Relaxed structures from a DFT study of interstitial H near the interface of amorphous ZrO2 on amorphous Al2O3

They can include metastable forms and reference structures, such as a clean host or a free molecule. Learned potentials proposed many of the starting structures, and made any amorphous part.

A periodic cell (Al52HO158Zr40, net moment 1 μB), relaxed in r2SCAN:
251
Lattice="11 0 0 0 11 0 0 0 23.5601" pbc="T T T"
O 0.708 4.518 0.087
Zr 0.011 6.553 0.18
Zr 1.115 9.49 0.297
Zr 4.605 2.243 0.434
O 2.334 0.163 0.467
O 9.593 3.092 0.491
O 3.826 5.377 0.499
O 7.003 7.219 0.506
Zr 8.094 1.8 0.804
O 9.938 8.177 1.029
Zr 4.427 9.998 1.04
Zr 7.986 8.87 1.074
O 1.419 7.631 1.431
O 4.33 7.744 1.441
O 8.525 10.932 1.378
O 0.82 1.914 1.587
O 7.444 4.956 1.583
O 6.239 9.792 1.773
Zr 5.377 5.754 1.927
O 4.313 1.042 1.991
O 4.985 3.644 2.032
Zr 10.97 3.761 2.127
O 10.203 5.727 2.073
O 0.585 10.018 2.179
O 6.94 1.64 2.58
Zr 2.007 0.596 2.719
O 3.18 9.842 2.65
O 1.674 4.215 2.936
Zr 10.807 8.129 2.954
O 8.446 8.999 3.129
Zr 2.938 7.894 3.256
Zr 8.356 5.355 3.369
O 3.937 6.075 3.378
O 6.689 6.692 3.369
Zr 7.381 10.783 3.391
Zr 5.163 2.365 3.617
O 9.52 3.572 3.612
O 1.233 6.819 3.989
O 3.28 1.568 4.111
O 6.974 3.945 4.223
O 8.999 0.68 4.287
O 9.458 6.975 4.326
O 0.953 0.726 4.457
Zr 2.632 4.901 4.5
O 6.085 9.624 4.503
O 4.407 3.884 4.747
O 0.073 9.026 4.85
Zr 7.516 7.953 4.87
Zr 8.347 2.506 5.056
O 6.444 1.51 5.19
O 3.414 8.387 5.155
Zr 10.397 10.792 5.539
O 1.702 3.346 5.578
O 7.577 6.004 5.726
Zr 0.156 7.107 5.757
O 8.599 9.502 5.761
Zr 2.33 1.397 5.946
Zr 5.881 4.752 5.985
O 1.753 5.818 6.181
Zr 4.783 9.423 6.157
O 4.171 0.403 6.321
O 10.078 1.971 6.304
O 10.247 5.393 6.461
O 4.299 5.955 6.541
O 6.468 8.291 6.636
O 7.786 3.517 6.732
O 1.335 10.835 6.788
O 4.937 3.24 7.204
Zr 0.746 4.105 7.213
Zr 5.786 1.358 7.423
O 1.032 8.009 7.425
O 7.806 0.763 7.588
Zr 8.495 5.339 7.598
O 9.967 10.446 7.619
Zr 2.928 6.849 7.669
Zr 7.863 9.517 7.667
O 1.671 2.34 7.911
O 6.453 5.311 8.008
O 8.897 7.531 7.958
O 3.722 8.726 7.983
O 5.847 10.306 7.993
Zr 9.535 1.595 8.248
Zr 0.766 9.834 8.42
O 10.036 3.743 8.451
O 1.624 5.367 8.556
O 4.002 0.95 8.947
Zr 5.157 4.196 9.014
O 6.193 2.38 9.252
O 0.068 0.774 9.521
O 4.12 6.068 9.491
Zr 4.337 9.991 9.549
O 8.575 5.565 9.652
H 1.142 7.429 9.713
O 8.468 9.538 9.668
Zr 2.248 1.71 9.784
O 3.291 3.594 9.787
O 2.194 10.379 9.874
Zr 9.362 7.504 9.993
O 8.961 2.167 10.137
O 2.036 7.35 10.085
O 0.034 8.71 10.073
O 5.899 8.489 10.161
Zr 2.225 5.209 10.484
Zr 9.633 4.072 10.623
O 0.874 3.685 10.659
O 5.728 10.928 10.852
Zr 5.584 1.901 11.126
O 5.628 4.093 11.083
O 10.62 6.083 11.102
Zr 4.727 7.182 11.111
Zr 7.297 9.718 11.283
O 3.663 8.9 11.374
Zr 10.182 0.875 11.45
O 3.667 1.64 11.487
Zr 1.546 9.003 11.617
O 8.428 7.925 11.692
O 1.268 1.42 11.81
O 8.197 0.435 11.993
O 3.24 6.038 12.141
O 8.309 4.451 12.201
O 10.189 2.74 12.286
Al 6.596 4.769 12.328
O 6.276 6.527 12.27
O 10.938 10.113 12.319
Al 0.892 3.171 12.392
Al 2.728 1.241 12.947
Al 10.789 6.294 12.864
O 6.445 2.18 12.958
O 1.142 7.489 13.014
O 0.715 4.808 13.203
Al 7.585 7.387 13.208
O 6.933 9.127 13.244
O 2.129 10.453 13.385
Al 8.112 1.404 13.554
O 2.247 2.935 13.551
O 9.142 6.349 13.72
Al 2.763 6.637 13.792
O 4.236 0.666 13.854
O 9.809 0.76 13.891
O 6.66 4.64 14.091
Al 0.311 10.7 14.068
Al 8.449 4.59 14.18
O 3.57 8.22 14.155
Al 5.603 1.581 14.422
O 8.661 2.855 14.501
Al 3.585 10.031 14.454
O 4.399 5.895 14.623
O 7.016 0.53 14.747
Al 1.541 4.115 14.844
O 6.785 7.31 14.948
Al 6.848 9.768 14.889
O 0.88 1.219 15.049
Al 10.238 2.144 15.103
O 1.969 5.861 15.245
Al 4.924 7.558 15.192
Al 5.412 4.657 15.314
O 10.826 9.662 15.409
O 10.84 3.865 15.483
O 5.183 9.52 15.473
O 5.197 2.867 15.57
O 8.23 9.207 15.836
O 8.442 5.239 15.986
O 3.03 10.786 15.966
Al 8.211 7.336 16.11
Al 2.186 1.345 16.23
O 2.379 3.204 16.172
O 9.984 7.11 16.401
O 9.672 1.244 16.523
Al 9.334 10.445 16.548
Al 10.245 5.211 16.621
Al 0.062 8.478 16.7
O 4.321 7.37 16.85
Al 2.261 6.273 16.993
O 5.852 4.921 17.064
Al 4.338 10.315 17.181
Al 5.489 2.433 17.329
O 1.634 7.943 17.344
O 5.268 0.762 17.401
O 7.238 2.866 17.533
Al 7.638 4.674 17.509
O 0.712 5.536 17.55
Al 8.512 1.682 17.746
O 7.359 7.184 17.684
O 8.011 0.005 17.789
O 10.341 9.711 17.826
O 2.45 1.553 17.937
Al 2.513 3.398 17.965
Al 5.613 7.641 18
O 9.567 4.379 18.103
O 3.177 5.192 18.069
O 5.543 9.368 18.205
O 2.977 10.084 18.407
O 4.377 3.172 18.571
Al 4.881 4.99 18.628
Al 2.127 8.673 18.886
Al 6.906 10.244 18.893
O 1.133 3.568 19.125
Al 0.121 5.08 19.23
O 9.129 2.066 19.321
O 7.602 5.133 19.25
O 5.3 6.595 19.349
Al 8.025 6.973 19.444
Al 10.668 10.385 19.436
Al 2.653 0.522 19.451
O 9.759 6.843 19.633
O 0.827 0.642 19.736
O 7.694 8.861 19.683
Al 8.79 3.845 19.77
O 0.67 8.995 19.846
O 6.673 0.443 20.247
O 1.113 6.24 20.216
O 3.036 7.928 20.174
Al 0.945 2.324 20.367
O 5.309 4.434 20.426
O 2.703 2.023 20.465
Al 3.936 3.229 20.587
Al 10.998 7.561 20.614
O 9.412 10.79 20.575
Al 8.237 1.286 20.703
O 10.225 4.255 20.727
O 3.714 10.661 20.767
O 7.797 3.04 21.028
Al 2.682 6.326 21.028
Al 5.749 6.071 21.131
O 7.277 6.975 21.148
Al 5.257 0.305 21.438
O 2.954 4.551 21.354
Al 7.238 8.707 21.385
Al 3.957 8.915 21.357
O 5.03 2.226 21.582
O 5.653 9.384 21.641
Al 6.347 3.455 21.834
O 4.37 6.953 21.898
O 0.401 2.42 22.067
O 0.059 8.076 22.309
Al 9.464 10.633 22.335
O 8.404 1.021 22.476
Al 10.316 3.869 22.534
O 6.398 5.069 22.539
O 8.351 9.292 22.605
O 2.008 6.413 22.736
O 9.38 5.51 22.925
O 3.152 8.897 23.038
O 0.034 10.967 23.002
Al 2.484 4.559 23.129
O 5.107 0.352 23.223
Al 1.25 1.53 23.427
O 2.74 2.786 23.42
O 6.538 2.72 23.499
Al 7.719 5.699 23.518
Al 3.501 7.101 23.532

A periodic cell (Al52HO158Zr40, net moment 1 μB), relaxed in r2SCAN:
251
Lattice="11 0 0 0 11 0 0 0 23.5601" pbc="T T T"
Al 7.751 5.626 0.025
O 0.728 4.506 0.064
Zr 0.045 6.538 0.183
Zr 1.117 9.46 0.328
Zr 4.614 2.222 0.448
O 9.61 3.084 0.439
O 2.319 0.129 0.505
O 3.865 5.348 0.497
O 7.019 7.155 0.541
Zr 8.117 1.808 0.845
O 9.953 8.225 0.983
Zr 7.955 8.845 1.036
Zr 4.431 9.984 1.049
O 1.429 7.617 1.449
O 8.526 10.921 1.393
O 4.343 7.723 1.451
O 0.843 1.911 1.605
O 7.427 4.868 1.624
O 6.253 9.763 1.761
Zr 5.436 5.703 1.947
O 4.312 1.004 1.998
O 4.956 3.601 2.049
Zr 10.957 3.777 2.082
O 10.258 5.819 2.094
O 0.601 9.925 2.271
O 6.926 1.593 2.601
Zr 2 0.573 2.74
O 3.196 9.799 2.67
Zr 10.624 8.102 2.934
O 1.627 4.253 2.986
O 8.487 8.929 3.092
Zr 2.97 7.846 3.232
O 9.465 3.398 3.392
O 3.935 6.066 3.394
O 6.665 6.68 3.376
Zr 7.419 10.761 3.398
Zr 8.362 5.282 3.507
Zr 5.161 2.326 3.633
O 1.21 7.011 3.959
O 3.253 1.544 4.107
O 9.015 0.689 4.246
O 6.824 3.901 4.204
O 9.455 6.962 4.38
O 0.942 0.721 4.469
Zr 2.645 4.856 4.53
O 6.069 9.591 4.464
O 4.344 3.815 4.785
O 10.972 9.031 4.834
Zr 7.471 7.921 4.863
Zr 8.335 2.558 5.008
O 3.421 8.351 5.136
O 6.435 1.485 5.218
Zr 10.361 10.817 5.522
O 1.665 3.334 5.593
O 7.544 5.965 5.698
O 8.523 9.544 5.718
Zr 0.136 7.154 5.793
Zr 2.32 1.391 5.958
Zr 5.846 4.704 5.986
O 1.706 5.842 6.121
Zr 4.774 9.422 6.129
O 4.157 0.395 6.304
O 10.039 1.987 6.302
O 10.237 5.426 6.485
O 4.245 5.911 6.513
O 6.441 8.269 6.622
O 7.707 3.507 6.74
O 1.325 10.831 6.791
O 4.888 3.225 7.227
Zr 0.711 4.105 7.21
Zr 5.785 1.36 7.406
O 1.018 8.025 7.429
O 7.788 0.75 7.637
Zr 8.46 5.308 7.582
Zr 2.921 6.847 7.641
Zr 7.842 9.513 7.647
O 9.941 10.441 7.593
O 1.638 2.34 7.92
O 8.883 7.537 7.924
O 6.413 5.32 8.002
O 3.72 8.712 7.962
O 5.829 10.297 7.963
Zr 9.511 1.591 8.244
O 9.997 3.741 8.435
Zr 0.735 9.858 8.428
O 1.624 5.367 8.523
O 3.982 0.941 8.926
Zr 5.139 4.191 9.023
O 6.182 2.38 9.254
O 0.042 0.756 9.515
O 4.101 6.069 9.48
Zr 4.326 9.985 9.528
O 8.558 5.565 9.634
H 1.127 7.448 9.699
O 8.456 9.527 9.652
Zr 2.25 1.712 9.777
O 3.267 3.6 9.794
O 2.183 10.375 9.87
Zr 9.346 7.502 9.968
O 8.956 2.17 10.142
O 2.018 7.353 10.071
O 5.892 8.482 10.147
O 0.018 8.707 10.066
Zr 2.201 5.222 10.471
O 0.849 3.696 10.646
Zr 9.617 4.076 10.62
O 5.725 10.92 10.825
Zr 5.601 1.891 11.129
O 5.615 4.086 11.091
O 10.608 6.084 11.09
Zr 4.721 7.177 11.1
Zr 7.291 9.711 11.269
O 3.657 8.895 11.36
Zr 10.176 0.879 11.452
O 3.68 1.636 11.477
Zr 1.542 9.002 11.606
O 8.418 7.915 11.674
O 1.272 1.427 11.793
O 8.189 0.431 11.989
O 3.229 6.037 12.128
O 8.299 4.45 12.198
O 10.188 2.74 12.288
Al 6.584 4.765 12.333
O 6.266 6.522 12.268
O 10.94 10.116 12.314
Al 0.891 3.176 12.38
Al 2.732 1.241 12.934
Al 10.784 6.295 12.853
O 6.452 2.179 12.964
O 1.137 7.489 13.006
O 0.716 4.811 13.192
Al 7.583 7.383 13.196
O 6.937 9.124 13.234
O 2.132 10.452 13.377
O 2.246 2.934 13.54
Al 8.113 1.397 13.556
O 9.138 6.349 13.713
O 4.241 0.662 13.842
Al 2.758 6.633 13.782
O 9.81 0.755 13.887
O 6.659 4.633 14.096
O 3.572 8.214 14.147
Al 0.315 10.695 14.065
Al 8.449 4.585 14.179
Al 5.607 1.573 14.42
Al 3.589 10.027 14.445
O 8.664 2.85 14.5
O 4.4 5.883 14.616
O 7.017 0.52 14.746
Al 1.546 4.112 14.837
O 6.788 7.31 14.942
Al 6.855 9.755 14.884
O 0.886 1.215 15.041
Al 10.244 2.141 15.097
O 1.971 5.857 15.239
Al 4.925 7.548 15.184
Al 5.409 4.645 15.318
O 10.837 9.658 15.41
O 10.847 3.862 15.475
O 5.186 9.513 15.467
O 5.202 2.85 15.579
O 8.239 9.201 15.832
O 8.451 5.236 15.981
O 3.045 10.788 15.959
Al 8.22 7.328 16.102
Al 2.192 1.342 16.223
O 2.384 3.199 16.166
O 9.993 7.104 16.399
O 9.686 1.241 16.52
Al 9.342 10.44 16.547
Al 10.256 5.206 16.619
Al 0.07 8.473 16.703
O 4.322 7.356 16.842
Al 2.276 6.266 16.988
O 5.86 4.914 17.063
Al 4.347 10.303 17.176
Al 5.504 2.415 17.337
O 1.642 7.934 17.346
O 5.289 0.741 17.432
O 7.25 2.86 17.534
Al 7.647 4.67 17.506
O 0.724 5.527 17.548
Al 8.53 1.68 17.747
O 7.368 7.169 17.676
O 8.021 0.005 17.779
O 10.349 9.706 17.829
O 2.466 1.544 17.929
Al 2.525 3.389 17.962
Al 5.619 7.622 17.993
O 9.578 4.367 18.098
O 3.188 5.178 18.064
O 5.55 9.348 18.194
O 2.988 10.071 18.4
O 4.393 3.162 18.573
Al 4.893 4.977 18.631
Al 2.14 8.662 18.889
Al 6.903 10.251 18.873
O 1.145 3.555 19.125
Al 0.137 5.069 19.228
O 7.616 5.127 19.248
O 9.142 2.052 19.325
O 5.305 6.58 19.345
Al 2.672 0.509 19.442
Al 8.044 6.971 19.432
Al 10.677 10.375 19.443
O 9.777 6.841 19.633
O 0.847 0.627 19.73
O 7.714 8.871 19.655
Al 8.799 3.833 19.768
O 0.682 8.984 19.846
O 1.129 6.224 20.223
O 3.047 7.917 20.18
O 6.689 0.431 20.251
Al 0.971 2.304 20.364
O 5.33 4.421 20.431
O 2.728 2.009 20.456
Al 3.959 3.215 20.587
Al 0.019 7.551 20.618
O 9.437 10.788 20.599
Al 8.253 1.274 20.718
O 10.235 4.253 20.721
O 3.725 10.647 20.763
O 7.815 3.026 21.032
Al 2.703 6.311 21.031
Al 5.782 6.055 21.133
O 7.287 6.984 21.121
Al 7.249 8.713 21.349
Al 5.267 0.293 21.439
O 2.973 4.534 21.352
Al 3.967 8.904 21.362
O 5.049 2.212 21.588
O 5.664 9.375 21.638
Al 6.369 3.436 21.848
O 4.397 6.938 21.897
O 0.421 2.396 22.059
O 0.107 8.067 22.316
Al 9.466 10.63 22.361
O 8.406 1.014 22.501
Al 10.337 3.859 22.51
O 6.451 5.053 22.536
O 8.348 9.281 22.592
O 2.041 6.396 22.746
O 9.405 5.505 22.949
O 3.164 8.879 23.048
Al 2.514 4.54 23.128
O 0.031 10.947 23.052
O 5.088 0.329 23.222
Al 1.254 1.515 23.442
O 2.75 2.76 23.42
O 6.549 2.693 23.516
Al 3.543 7.072 23.532

A periodic cell (Al52HO158Zr40, charge -1), relaxed in r2SCAN:
251
Lattice="11 0 0 0 11 0 0 0 23.5601" pbc="T T T"
O 0.715 4.479 0.121
Al 3.307 7.118 0.1
Zr 0.03 6.52 0.176
Zr 1.127 9.458 0.315
Zr 4.631 2.211 0.402
O 9.595 3.073 0.512
O 7.063 7.237 0.488
O 2.353 0.124 0.559
O 3.747 5.393 0.561
Zr 8.122 1.754 0.818
O 10.036 8.225 1.021
O 8.829 10.859 0.956
Zr 8.005 8.914 1.063
Zr 4.492 9.97 1.087
O 1.642 7.556 1.306
O 4.39 7.754 1.447
O 7.415 4.95 1.535
O 0.869 1.912 1.641
O 6.354 9.875 1.81
Zr 5.379 5.774 1.89
O 4.345 1.012 1.982
O 4.996 3.602 1.99
O 10.222 5.757 2.03
Zr 0.009 3.775 2.143
O 0.719 9.86 2.316
O 6.996 1.469 2.561
Zr 2.083 0.572 2.758
O 3.31 9.813 2.752
Zr 10.63 8.15 2.985
O 1.625 4.295 3.072
O 8.524 8.999 3.115
Zr 8.284 5.309 3.328
O 6.693 6.692 3.337
Zr 2.985 7.869 3.305
O 3.945 6.079 3.388
Zr 5.213 2.295 3.545
O 9.51 3.577 3.559
Zr 7.354 10.696 3.681
O 1.186 7.135 3.932
O 9.111 0.743 4.099
O 3.319 1.516 4.125
O 6.924 3.813 4.129
O 9.421 6.878 4.215
O 0.999 0.702 4.477
O 5.996 9.403 4.485
Zr 2.716 4.852 4.617
O 4.434 3.788 4.69
O 10.78 9.006 4.903
Zr 8.375 2.475 4.966
Zr 7.609 7.861 4.985
O 6.523 1.32 5.106
O 3.407 8.238 5.252
Zr 10.381 10.875 5.514
O 7.493 5.835 5.551
O 8.297 9.87 5.582
O 1.828 3.303 5.673
Zr 5.855 4.623 5.949
Zr 10.945 7.127 5.868
Zr 2.348 1.308 6.015
O 1.643 5.835 6.091
Zr 4.795 9.357 6.183
O 4.17 0.329 6.291
O 10.002 1.943 6.261
O 10.243 5.169 6.269
O 4.193 5.784 6.438
O 7.734 3.461 6.65
O 6.507 8.238 6.697
O 9.023 7.463 6.796
O 1.252 10.816 6.827
O 4.882 3.184 7.184
Zr 0.761 4.115 7.225
O 1.12 8.031 7.329
Zr 8.505 5.336 7.4
Zr 5.75 1.348 7.487
O 9.87 10.49 7.538
Zr 2.899 6.873 7.558
Zr 7.844 9.63 7.599
O 7.759 0.794 7.726
O 1.532 2.288 7.941
O 6.469 5.261 7.947
O 5.838 10.284 7.938
O 3.776 8.675 7.989
Zr 9.533 1.623 8.267
O 10.017 3.743 8.405
H 10.157 8.336 8.443
O 1.567 5.49 8.524
Zr 0.575 9.706 8.473
O 3.986 0.975 8.849
Zr 5.094 4.225 9.001
O 6.159 2.422 9.239
O 8.828 5.823 9.378
O 4.104 6.064 9.434
O 10.939 0.687 9.546
Zr 4.282 10.022 9.539
O 8.366 9.352 9.58
O 3.222 3.615 9.737
Zr 2.246 1.692 9.759
O 2.191 10.414 9.819
O 8.929 2.242 10.125
Zr 9.579 7.581 10.139
O 5.787 8.507 10.181
O 0.181 8.782 10.322
O 2.348 7.429 10.426
Zr 2.195 5.345 10.471
Zr 9.633 4.128 10.572
O 0.817 3.798 10.658
O 5.804 10.998 10.666
Zr 5.633 1.932 11.133
O 5.602 4.095 11.056
Zr 4.479 7.298 11.107
O 10.653 6.108 11.207
Zr 7.232 9.675 11.237
Zr 10.18 0.874 11.482
O 3.714 1.614 11.452
O 3.742 9.182 11.51
O 1.294 1.475 11.747
Zr 1.642 9.017 11.711
O 8.477 7.99 11.76
O 8.193 0.401 11.968
O 8.253 4.544 12.068
O 10.175 2.773 12.248
O 3.271 5.88 12.242
O 6.189 6.611 12.231
Al 6.536 4.88 12.267
Al 0.883 3.213 12.371
O 10.959 10.177 12.394
Al 2.748 1.258 12.916
O 6.469 2.173 12.967
Al 10.811 6.301 12.963
O 1.167 7.477 13.126
Al 7.524 7.415 13.186
O 6.865 9.16 13.222
O 0.681 4.786 13.285
O 2.129 10.516 13.435
Al 8.111 1.405 13.539
O 2.222 2.911 13.555
O 9.12 6.338 13.739
O 4.255 0.681 13.85
Al 2.775 6.595 13.835
O 9.799 0.801 13.9
O 6.64 4.672 14.033
O 3.572 8.219 14.148
Al 0.302 10.73 14.115
Al 8.42 4.621 14.15
Al 5.619 1.584 14.428
Al 3.597 10.047 14.449
O 8.658 2.895 14.461
O 4.403 5.91 14.681
O 7.031 0.535 14.755
Al 1.532 4.085 14.867
O 6.777 7.33 14.941
Al 6.844 9.773 14.879
O 0.844 1.229 15.112
Al 10.213 2.163 15.123
Al 4.917 7.576 15.207
Al 5.429 4.666 15.307
O 1.977 5.824 15.286
O 10.841 3.846 15.545
O 5.181 9.528 15.481
O 10.809 9.684 15.459
O 5.223 2.881 15.563
O 8.221 9.208 15.836
O 8.424 5.238 15.989
O 3.033 10.784 15.97
Al 8.202 7.335 16.106
O 2.399 3.185 16.188
Al 2.181 1.333 16.25
O 9.974 7.109 16.418
O 9.617 1.243 16.515
Al 10.235 5.205 16.637
Al 9.323 10.439 16.573
Al 0.043 8.486 16.741
O 4.312 7.394 16.869
Al 2.247 6.261 17.019
O 5.846 4.916 17.071
Al 4.335 10.311 17.184
Al 5.482 2.438 17.325
O 5.254 0.769 17.377
O 1.617 7.935 17.364
O 7.228 2.863 17.547
Al 7.629 4.669 17.51
O 0.699 5.529 17.573
O 7.347 7.18 17.683
Al 8.487 1.666 17.759
O 7.995 10.989 17.81
O 10.315 9.713 17.878
O 2.445 1.538 17.958
Al 2.514 3.382 17.98
Al 5.605 7.643 18.017
O 9.562 4.365 18.113
O 3.172 5.183 18.092
O 5.537 9.37 18.218
O 2.975 10.073 18.414
O 4.378 3.163 18.582
Al 4.881 4.986 18.642
Al 2.121 8.667 18.902
Al 6.908 10.215 18.914
O 1.137 3.548 19.143
Al 0.122 5.056 19.245
O 7.598 5.126 19.244
O 9.141 2.037 19.318
O 5.291 6.592 19.366
Al 2.645 0.499 19.468
Al 8.015 6.946 19.452
Al 10.636 10.373 19.52
O 9.747 6.825 19.668
O 7.691 8.827 19.688
O 0.823 0.624 19.762
Al 8.787 3.825 19.761
O 0.666 8.98 19.866
O 1.113 6.222 20.21
O 3.032 7.909 20.178
O 6.668 0.416 20.252
Al 0.95 2.303 20.39
O 5.307 4.427 20.436
O 2.711 1.999 20.479
Al 3.946 3.204 20.587
Al 0.003 7.544 20.63
Al 8.248 1.256 20.697
O 10.222 4.214 20.736
O 9.42 10.786 20.698
O 3.707 10.627 20.786
O 7.761 3.032 20.973
Al 2.686 6.3 21.029
Al 5.702 6.068 21.166
O 7.257 6.936 21.162
Al 5.26 0.259 21.438
O 2.965 4.517 21.357
Al 7.241 8.672 21.388
Al 3.95 8.864 21.39
O 5.032 2.206 21.603
O 5.651 9.345 21.642
Al 6.355 3.44 21.842
O 4.317 6.939 21.944
O 0.424 2.409 22.097
O 0.097 8.054 22.327
O 8.357 1.103 22.449
Al 10.319 3.834 22.549
O 6.359 5.054 22.568
O 8.356 9.238 22.582
Al 9.397 10.69 22.566
O 1.959 6.34 22.691
O 9.394 5.489 22.913
O 0.102 10.964 23.011
Al 2.484 4.529 23.126
O 3.125 8.902 23.058
O 5.118 0.302 23.226
O 2.755 2.754 23.43
Al 1.26 1.495 23.465
O 6.564 2.7 23.507
Al 7.723 5.709 23.477
